Relaxed surfaces of ScZr5N4 (C2/m)

Miller indices refer to the conventional cell with roughly a = 14.0 Å, b = 3.3 Å, c = 6.6 Å, beta = 104.0°. A slab's termination, or an adsorbate's site, needn't be the most stable one. Unless it was free, the lattice is the bulk crystal's, which may come from another functional.

A (11-2) slab with C added as an adsorbate (CN16Sc4Zr20), relaxed in r2SCAN with the first 20 atoms held:
41
Lattice="7.1114 0 0 3.0896 8.7675 0 0 0 22.1285" pbc="T T F"
N 5.206 8.08 6.234
N 4.996 0.789 6.297
Zr 4.442 6.05 6.3
N 2.353 6.567 6.265
Zr 7.402 7.424 6.345
Zr 2.793 1.39 6.448
N 7.836 2.245 6.378
Zr 5.773 2.84 6.43
Sc 7.105 0.009 6.471
Zr 8.657 4.435 6.51
Zr 5.029 0.754 8.606
N 2.853 1.478 8.617
N 5.776 2.904 8.611
Zr 5.242 8.073 8.593
N 0.024 0.01 8.651
Sc 7.865 2.169 8.715
Zr 3.6 3.602 8.745
N 8.596 4.378 8.655
Zr 6.431 5.08 8.711
Zr 2.325 6.595 8.669
Zr 2.923 1.462 10.938
Zr 5.79 2.962 10.863
Sc 8.621 4.392 10.918
Zr 10.136 8.717 10.945
N 0.77 2.168 10.992
N 3.596 3.627 11.038
N 6.522 5.074 11.036
Zr 4.35 5.784 11.024
N 9.365 6.543 11.004
Zr 7.241 7.238 11.004
Zr 0.771 2.111 13.157
Zr 3.551 3.619 13.188
N 8.626 4.325 13.24
Zr 6.561 5.204 13.201
Sc 2.317 6.534 13.171
N 4.407 5.756 13.335
Zr 5.117 8.001 13.251
N 10.139 8.754 13.306
Zr 4.902 0.509 13.367
C 2.837 1.43 13.369
N 7.296 7.224 13.383

A (100) slab with C added as an adsorbate (CN16Sc4Zr20), relaxed in r2SCAN with the first 20 atoms held:
41
Lattice="6.5556 0 0 0 6.5908 0 0 0 26.2241" pbc="T T F"
N 0 3.18 6.245
N 3.278 3.18 6.245
Zr 1.639 1.635 6.363
Zr 4.917 1.635 6.363
Zr 1.639 4.729 6.38
Zr 4.917 4.729 6.38
N 1.639 1.559 8.468
N 4.917 1.559 8.468
Sc 0 3.187 8.541
Sc 3.278 3.187 8.541
N 1.639 4.795 8.512
N 4.917 4.795 8.512
Zr 0 6.472 8.522
Zr 3.278 6.472 8.522
Zr 1.639 1.62 10.693
Zr 4.917 1.62 10.693
Zr 1.639 4.715 10.736
Zr 4.917 4.715 10.736
N 0 3.17 10.755
N 3.278 3.17 10.755
N 1.639 1.498 12.997
N 4.917 1.493 12.967
Zr 0.005 3.04 13.03
Zr 3.273 3.04 13.029
Zr 0.005 6.544 12.977
Zr 3.272 6.544 12.977
Sc 1.639 1.476 15.222
Sc 4.916 1.477 15.176
Zr 1.639 4.786 15.195
Zr 4.916 4.784 15.217
N 3.289 6.458 15.229
N 6.544 6.458 15.229
N 3.287 3.108 15.269
N 6.546 3.108 15.269
N 4.916 1.485 17.439
Zr 3.337 3.072 17.379
Zr 6.496 3.072 17.379
Zr 3.336 6.488 17.363
Zr 6.496 6.488 17.363
N 1.638 1.489 17.569
C 4.916 4.782 17.574

A (100) slab with O added as an adsorbate (N16OSc4Zr20), relaxed in r2SCAN with the first 20 atoms held:
41
Lattice="6.5556 0 0 0 6.5908 0 0 0 26.2241" pbc="T T F"
N 0 3.18 6.245
N 3.278 3.18 6.245
Zr 1.639 1.635 6.363
Zr 4.917 1.635 6.363
Zr 1.639 4.729 6.38
Zr 4.917 4.729 6.38
N 1.639 1.559 8.468
N 4.917 1.559 8.468
Sc 0 3.187 8.541
Sc 3.278 3.187 8.541
N 1.639 4.795 8.512
N 4.917 4.795 8.512
Zr 0 6.472 8.522
Zr 3.278 6.472 8.522
Zr 1.639 1.62 10.693
Zr 4.917 1.62 10.693
Zr 1.639 4.715 10.736
Zr 4.917 4.715 10.736
N 0 3.17 10.755
N 3.278 3.17 10.755
N 1.639 1.497 12.971
N 4.917 1.499 12.974
Zr 3.279 3.046 13.028
Zr 6.555 3.046 13.028
Zr 3.28 6.542 12.975
Zr 6.555 6.542 12.975
Sc 1.64 1.477 15.187
Sc 4.917 1.479 15.18
Zr 1.64 4.79 15.15
Zr 4.917 4.786 15.2
N 3.295 6.458 15.229
N 6.54 6.458 15.229
N 3.292 3.11 15.271
N 6.543 3.11 15.271
Zr 3.291 6.501 17.349
Zr 6.544 6.501 17.349
Zr 3.291 3.055 17.364
Zr 6.544 3.055 17.364
N 1.64 1.486 17.494
N 4.918 1.483 17.463
O 4.918 4.782 17.52

A (11-2) slab with Cl added as an adsorbate (ClN16Sc4Zr20), relaxed in r2SCAN with the first 20 atoms held:
41
Lattice="7.1114 0 0 3.0896 8.7675 0 0 0 22.1285" pbc="T T F"
N 5.206 8.08 6.234
N 4.996 0.789 6.297
Zr 4.442 6.05 6.3
N 2.353 6.567 6.265
Zr 7.402 7.424 6.345
Zr 2.793 1.39 6.448
N 7.836 2.245 6.378
Zr 5.773 2.84 6.43
Sc 7.105 0.009 6.471
Zr 8.657 4.435 6.51
Zr 5.029 0.754 8.606
N 2.853 1.478 8.617
N 5.776 2.904 8.611
Zr 5.242 8.073 8.593
N 0.024 0.01 8.651
Sc 7.865 2.169 8.715
Zr 3.6 3.602 8.745
N 8.596 4.378 8.655
Zr 6.431 5.08 8.711
Zr 2.325 6.595 8.669
Zr 2.975 1.46 10.928
Zr 5.784 2.97 10.87
Sc 8.624 4.378 10.911
N 0.792 2.158 10.991
N 3.604 3.645 11.021
N 6.528 5.084 11.021
Zr 4.349 5.81 11.013
N 9.348 6.539 10.979
Zr 7.223 7.244 11.022
Zr 10.103 8.736 10.955
Zr 7.767 2.151 13.126
Sc 9.37 6.521 13.149
Zr 3.61 3.72 13.197
N 1.559 4.305 13.247
Zr 6.566 5.13 13.198
N 4.369 5.772 13.325
Zr 5.042 7.89 13.267
N 10.101 8.71 13.34
Zr 4.923 0.46 13.373
N 7.256 7.215 13.375
Cl 5.738 2.923 14.877

A (11-2) slab with Cl added as an adsorbate (ClN16Sc4Zr20), relaxed in r2SCAN with the first 20 atoms held:
41
Lattice="7.1114 0 0 3.0896 8.7675 0 0 0 22.1285" pbc="T T F"
N 5.206 8.08 6.234
N 4.996 0.789 6.297
Zr 4.442 6.05 6.3
N 2.353 6.567 6.265
Zr 7.402 7.424 6.345
Zr 2.793 1.39 6.448
N 7.836 2.245 6.378
Zr 5.773 2.84 6.43
Sc 7.105 0.009 6.471
Zr 8.657 4.435 6.51
Zr 5.029 0.754 8.606
N 2.853 1.478 8.617
N 5.776 2.904 8.611
Zr 5.242 8.073 8.593
N 0.024 0.01 8.651
Sc 7.865 2.169 8.715
Zr 3.6 3.602 8.745
N 8.596 4.378 8.655
Zr 6.431 5.08 8.711
Zr 2.325 6.595 8.669
Zr 2.938 1.487 10.902
Zr 5.769 2.94 10.887
Sc 8.628 4.384 10.908
N 0.771 2.166 10.99
N 3.601 3.65 11.026
N 6.528 5.071 11.011
Zr 4.354 5.794 11.012
N 9.349 6.546 10.978
Zr 7.213 7.264 11.041
Zr 10.177 8.705 10.962
Zr 0.808 2.099 13.138
Zr 3.6 3.693 13.206
N 1.543 4.322 13.247
Zr 6.6 5.149 13.161
Sc 9.385 6.522 13.15
N 4.382 5.753 13.325
N 10.107 8.71 13.346
Zr 4.967 0.495 13.363
N 7.268 7.224 13.4
Zr 5.061 7.85 13.355
Cl 2.822 1.437 14.904

A (100) slab with Cl added as an adsorbate (ClN16Sc4Zr20), relaxed in r2SCAN with the first 20 atoms held:
41
Lattice="6.5556 0 0 0 6.5908 0 0 0 26.2241" pbc="T T F"
N 0 3.18 6.245
N 3.278 3.18 6.245
Zr 1.639 1.635 6.363
Zr 4.917 1.635 6.363
Zr 1.639 4.729 6.38
Zr 4.917 4.729 6.38
N 1.639 1.559 8.468
N 4.917 1.559 8.468
Sc 0 3.187 8.541
Sc 3.278 3.187 8.541
N 1.639 4.795 8.512
N 4.917 4.795 8.512
Zr 0 6.472 8.522
Zr 3.278 6.472 8.522
Zr 1.639 1.62 10.693
Zr 4.917 1.62 10.693
Zr 1.639 4.715 10.736
Zr 4.917 4.715 10.736
N 0 3.17 10.755
N 3.278 3.17 10.755
N 1.639 1.503 12.99
N 4.917 1.499 12.976
Zr 0.004 3.042 13.032
Zr 3.273 3.042 13.032
Zr 0.004 6.548 12.975
Zr 3.274 6.548 12.975
Sc 1.639 1.481 15.197
Sc 4.917 1.481 15.194
Zr 4.917 4.791 15.188
N 0 6.465 15.224
N 3.278 6.465 15.224
N 3.279 3.107 15.266
N 6.554 3.107 15.266
Zr 1.639 4.79 15.251
Zr 3.304 3.051 17.389
Zr 6.53 3.051 17.389
Zr 3.302 6.512 17.375
Zr 6.531 6.512 17.375
N 1.639 1.492 17.473
N 4.917 1.488 17.483
Cl 4.917 4.786 19.059

A (100) slab with Cl added as an adsorbate (ClN16Sc4Zr20), relaxed in r2SCAN with the first 20 atoms held:
41
Lattice="6.5556 0 0 0 6.5908 0 0 0 26.2241" pbc="T T F"
N 0 3.18 6.245
N 3.278 3.18 6.245
Zr 1.639 1.635 6.363
Zr 4.917 1.635 6.363
Zr 1.639 4.729 6.38
Zr 4.917 4.729 6.38
N 1.639 1.559 8.468
N 4.917 1.559 8.468
Sc 0 3.187 8.541
Sc 3.278 3.187 8.541
N 1.639 4.795 8.512
N 4.917 4.795 8.512
Zr 0 6.472 8.522
Zr 3.278 6.472 8.522
Zr 1.639 1.62 10.693
Zr 4.917 1.62 10.693
Zr 1.639 4.715 10.736
Zr 4.917 4.715 10.736
N 0 3.17 10.755
N 3.278 3.17 10.755
N 1.641 1.499 12.982
N 4.915 1.499 12.982
Zr 0 3.045 13.04
Zr 3.278 3.048 13.034
Zr 0 6.548 12.991
Zr 3.278 6.545 12.988
Sc 1.618 1.485 15.196
Sc 4.938 1.485 15.196
N 0 6.47 15.233
N 3.278 6.47 15.216
N 0 3.11 15.273
N 3.278 3.11 15.257
Zr 1.627 4.791 15.261
Zr 4.928 4.791 15.261
Zr 3.278 3.014 17.334
Zr 3.278 6.551 17.319
Zr 0 3.077 17.436
Zr 0 6.505 17.424
N 1.626 1.491 17.494
N 4.929 1.491 17.494
Cl 0 4.813 19.448

A (11-2) slab with S added as an adsorbate (N16SSc4Zr20), relaxed in r2SCAN with the first 20 atoms held:
41
Lattice="7.1114 0 0 3.0896 8.7675 0 0 0 22.1285" pbc="T T F"
N 5.206 8.08 6.234
N 4.996 0.789 6.297
Zr 4.442 6.05 6.3
N 2.353 6.567 6.265
Zr 7.402 7.424 6.345
Zr 2.793 1.39 6.448
N 7.836 2.245 6.378
Zr 5.773 2.84 6.43
Sc 7.105 0.009 6.471
Zr 8.657 4.435 6.51
Zr 5.029 0.754 8.606
N 2.853 1.478 8.617
N 5.776 2.904 8.611
Zr 5.242 8.073 8.593
N 0.024 0.01 8.651
Sc 7.865 2.169 8.715
Zr 3.6 3.602 8.745
N 8.596 4.378 8.655
Zr 6.431 5.08 8.711
Zr 2.325 6.595 8.669
Zr 2.926 1.483 10.881
Zr 5.775 2.937 10.885
Sc 8.624 4.382 10.914
N 0.766 2.168 10.988
N 3.597 3.639 11.035
N 6.522 5.071 11.022
Zr 4.349 5.776 11.025
N 9.352 6.554 10.985
Zr 7.208 7.274 11.026
Zr 3.091 8.702 10.956
Sc 9.4 6.535 13.148
Zr 0.79 2.101 13.178
Zr 3.582 3.689 13.236
N 1.533 4.34 13.223
Zr 6.596 5.165 13.167
N 4.389 5.746 13.335
N 10.106 8.724 13.32
Zr 4.935 0.496 13.362
N 7.278 7.22 13.355
Zr 5.084 7.92 13.377
S 2.852 1.463 14.647

A (100) slab with S added as an adsorbate (N16SSc4Zr20), relaxed in r2SCAN with the first 20 atoms held:
41
Lattice="6.5556 0 0 0 6.5908 0 0 0 26.2241" pbc="T T F"
N 0 3.18 6.245
N 3.278 3.18 6.245
Zr 1.639 1.635 6.363
Zr 4.917 1.635 6.363
Zr 1.639 4.729 6.38
Zr 4.917 4.729 6.38
N 1.639 1.559 8.468
N 4.917 1.559 8.468
Sc 0 3.187 8.541
Sc 3.278 3.187 8.541
N 1.639 4.795 8.512
N 4.917 4.795 8.512
Zr 0 6.472 8.522
Zr 3.278 6.472 8.522
Zr 1.639 1.62 10.693
Zr 4.917 1.62 10.693
Zr 1.639 4.715 10.736
Zr 4.917 4.715 10.736
N 0 3.17 10.755
N 3.278 3.17 10.755
N 1.639 1.496 12.973
N 4.917 1.498 12.978
Zr 3.28 3.051 13.035
Zr 6.554 3.051 13.035
Zr 3.28 6.535 12.983
Zr 6.555 6.534 12.983
Sc 1.64 1.473 15.169
Sc 4.917 1.472 15.174
Zr 1.639 4.785 15.235
N 3.29 6.461 15.221
N 6.545 6.461 15.221
N 3.285 3.094 15.266
N 6.549 3.094 15.265
Zr 4.917 4.78 15.317
N 4.917 1.476 17.423
Zr 0.016 2.992 17.37
Zr 3.264 2.992 17.37
Zr 0.019 6.547 17.354
Zr 3.261 6.546 17.353
N 1.64 1.476 17.523
S 4.918 4.775 18.143

A (11-2) slab with N added as an adsorbate (N17Sc4Zr20), relaxed in r2SCAN with the first 20 atoms held:
41
Lattice="7.1114 0 0 3.0896 8.7675 0 0 0 22.1285" pbc="T T F"
N 5.206 8.08 6.234
N 4.996 0.789 6.297
Zr 4.442 6.05 6.3
N 2.353 6.567 6.265
Zr 7.402 7.424 6.345
Zr 2.793 1.39 6.448
N 7.836 2.245 6.378
Zr 5.773 2.84 6.43
Sc 7.105 0.009 6.471
Zr 8.657 4.435 6.51
Zr 5.029 0.754 8.606
N 2.853 1.478 8.617
N 5.776 2.904 8.611
Zr 5.242 8.073 8.593
N 0.024 0.01 8.651
Sc 7.865 2.169 8.715
Zr 3.6 3.602 8.745
N 8.596 4.378 8.655
Zr 6.431 5.08 8.711
Zr 2.325 6.595 8.669
Zr 2.922 1.457 10.929
Zr 5.783 2.96 10.864
Sc 8.62 4.398 10.912
Zr 10.141 8.714 10.937
N 0.769 2.178 10.986
N 3.59 3.634 11.036
N 6.526 5.071 11.035
Zr 4.355 5.793 11.02
N 9.364 6.545 10.997
Zr 7.231 7.242 11
Zr 0.8 2.088 13.132
Zr 3.551 3.623 13.174
N 1.519 4.306 13.242
Zr 6.563 5.202 13.193
Sc 2.316 6.554 13.167
Zr 5.128 8.006 13.207
Zr 4.885 0.522 13.323
N 2.842 1.444 13.341
N 4.399 5.74 13.327
N 10.12 8.762 13.314
N 7.294 7.231 13.383

A (100) slab with N added as an adsorbate (N17Sc4Zr20), relaxed in r2SCAN with the first 20 atoms held:
41
Lattice="6.5556 0 0 0 6.5908 0 0 0 26.2241" pbc="T T F"
N 0 3.18 6.245
N 3.278 3.18 6.245
Zr 1.639 1.635 6.363
Zr 4.917 1.635 6.363
Zr 1.639 4.729 6.38
Zr 4.917 4.729 6.38
N 1.639 1.559 8.468
N 4.917 1.559 8.468
Sc 0 3.187 8.541
Sc 3.278 3.187 8.541
N 1.639 4.795 8.512
N 4.917 4.795 8.512
Zr 0 6.472 8.522
Zr 3.278 6.472 8.522
Zr 1.639 1.62 10.693
Zr 4.917 1.62 10.693
Zr 1.639 4.715 10.736
Zr 4.917 4.715 10.736
N 0 3.17 10.755
N 3.278 3.17 10.755
N 1.638 1.497 12.968
N 4.916 1.499 12.986
Zr 3.279 3.044 13.028
Zr 6.553 3.044 13.028
Zr 3.28 6.545 12.974
Zr 6.552 6.545 12.974
Sc 1.638 1.479 15.177
Sc 4.915 1.478 15.209
Zr 1.638 4.787 15.211
Zr 4.916 4.791 15.16
N 0.015 6.458 15.23
N 3.261 6.458 15.231
N 0.012 3.111 15.271
N 3.264 3.111 15.271
N 1.638 1.486 17.45
Zr 0.055 3.078 17.368
Zr 3.221 3.079 17.368
Zr 0.055 6.483 17.352
Zr 3.221 6.483 17.353
N 4.916 1.489 17.523
N 1.638 4.783 17.529
